Relaxed surfaces of CaGeN2 (P212121)

Miller indices refer to the conventional cell with roughly a = 5.4 Å, b = 5.4 Å, c = 7.1 Å. A slab's termination, or an adsorbate's site, needn't be the most stable one. Unless it was free, the lattice is the bulk crystal's, which may come from another functional.

A (110) slab (12 Ca, 12 Ge and 24 N atoms), relaxed in r2SCAN with the first 16 atoms held:
48
Lattice="7.097 0 0 0 7.6671 0 0 0 25.3915" pbc="T T F"
N 3.395 4.594 11.344
N 0.154 0.519 11.584
Ca 6.211 2.733 11.676
Ge 2.662 2.905 11.716
Ge 6.21 6.66 11.832
Ca 2.662 6.832 11.872
N 3.702 1.379 11.964
N 6.943 4.971 12.205
N 5.155 6.97 13.334
N 1.942 3.218 13.415
Ca 4.435 4.678 13.557
Ge 4.435 1.001 13.652
Ge 0.887 4.719 13.73
Ca 0.886 1.041 13.824
N 5.491 2.501 13.966
N 1.606 6.416 14.048
N 3.813 0.499 7.516
N 0.351 4.242 7.662
Ca 5.946 6.63 7.698
Ca 2.505 2.969 7.756
Ge 2.908 6.797 8.125
N 3.557 5.089 8.173
Ge 6.491 2.905 8.268
N 6.868 1.108 8.41
N 5.239 3.191 9.557
N 1.905 7.051 9.622
Ca 4.542 0.945 9.722
Ge 4.419 4.83 9.826
Ge 0.882 0.891 9.897
Ca 0.943 4.894 9.911
N 5.477 6.346 10.097
N 1.662 2.57 10.155
N 3.435 0.72 15.236
N 0.153 4.34 15.449
Ca 6.296 6.637 15.551
Ge 2.65 6.714 15.552
Ge 6.2 2.811 15.657
Ca 2.738 3.001 15.736
N 3.693 5.2 15.749
N 6.993 1.17 15.995
N 5.071 3.07 17.121
Ge 4.704 4.856 17.227
N 1.781 6.911 17.207
Ge 1.139 0.964 17.304
Ca 4.205 0.909 17.672
Ca 0.684 4.844 17.802
N 2.053 2.332 17.898
N 5.681 6.164 17.852

A (011) slab (12 Ca, 12 Ge and 24 N atoms), relaxed in r2SCAN:
48
Lattice="5.4126 0 0 0 8.9362 0 0 0 27.8747" pbc="T T F"
N 0.538 8.143 7.451
Ca 1.018 5.995 7.597
Ca 4.114 0.291 8.134
N 5.313 2.305 8.952
N 2.52 6.853 9.08
Ge 1.279 8.279 9.098
Ge 4.304 3.701 9.429
N 5.013 5.331 9.473
N 2.265 0.696 9.911
Ge 1.382 2.283 10.139
Ge 3.992 6.783 10.17
N 2.757 3.551 10.307
N 5.243 8.14 10.334
Ca 1.396 5.365 11.016
Ca 4.112 1.025 11.36
N 0.454 2.73 11.721
N 3.21 6.64 11.863
Ca 1.408 8.327 12.158
Ca 4.067 4.142 12.533
N 0.225 5.902 13.128
N 2.54 1.23 13.285
Ge 1.287 2.605 13.402
Ge 4.188 7.06 13.399
N 4.986 8.716 13.704
N 2.28 4.002 14.171
Ge 3.993 1.176 14.472
Ge 1.482 5.657 14.475
N 5.247 2.552 14.59
N 2.931 6.816 14.747
Ca 1.361 8.576 15.341
Ca 4.114 4.391 15.717
N 0.504 6.078 16.011
N 3.16 1.051 16.154
Ca 1.405 2.757 16.515
Ca 4.102 7.352 16.858
N 2.537 4.578 17.541
N 0.05 0.231 17.568
Ge 4.088 1.499 17.736
Ge 1.286 5.935 17.704
N 4.971 3.086 17.964
Ge 1.597 0.081 18.446
N 2.307 7.387 18.401
Ge 3.985 4.439 18.776
N 5.226 5.865 18.795
N 2.607 1.476 18.923
Ca 1.408 3.49 19.741
Ca 3.725 6.723 20.278
N 3.244 4.575 20.424

A (011) slab (12 Ca, 12 Ge and 24 N atoms), relaxed in r2SCAN:
48
Lattice="5.4303 0 0 0 8.9254 0 0 0 28.0437" pbc="T T F"
N 4.612 6.342 7.541
Ca 5.095 8.489 7.694
Ca 2.775 5.26 8.224
N 3.968 3.24 9.041
Ge 5.358 6.198 9.185
N 1.176 7.619 9.166
Ge 2.957 1.846 9.516
N 3.673 0.217 9.571
N 0.912 4.843 9.996
Ge 0.026 3.258 10.222
Ge 2.649 7.69 10.26
N 1.405 1.992 10.388
N 3.904 6.334 10.42
Ca 0.045 0.179 11.108
Ca 2.765 4.516 11.444
N 4.529 2.813 11.805
N 1.863 7.825 11.951
Ca 0.051 6.141 12.244
Ca 2.727 1.397 12.618
N 4.296 8.561 13.212
N 1.191 4.306 13.373
Ge 5.364 2.931 13.486
Ge 2.843 7.405 13.486
N 3.643 5.751 13.795
N 0.928 1.533 14.249
Ge 2.649 4.353 14.558
Ge 0.128 8.805 14.557
N 3.906 2.978 14.67
N 1.581 7.649 14.832
Ca 0.012 5.887 15.425
Ca 2.766 1.143 15.799
N 4.578 8.385 16.093
N 1.814 4.472 16.239
Ca 0.049 2.768 16.599
Ca 2.76 7.106 16.936
N 1.189 0.95 17.624
N 4.12 5.293 17.655
Ge 2.741 4.026 17.821
Ge 5.364 8.52 17.784
N 3.627 2.441 18.048
Ge 0.242 5.439 18.528
N 0.958 7.067 18.472
Ge 2.643 1.086 18.859
N 3.891 8.591 18.878
N 1.253 4.044 19.003
Ca 0.059 2.024 19.82
Ca 2.38 7.721 20.35
N 1.897 0.942 20.503
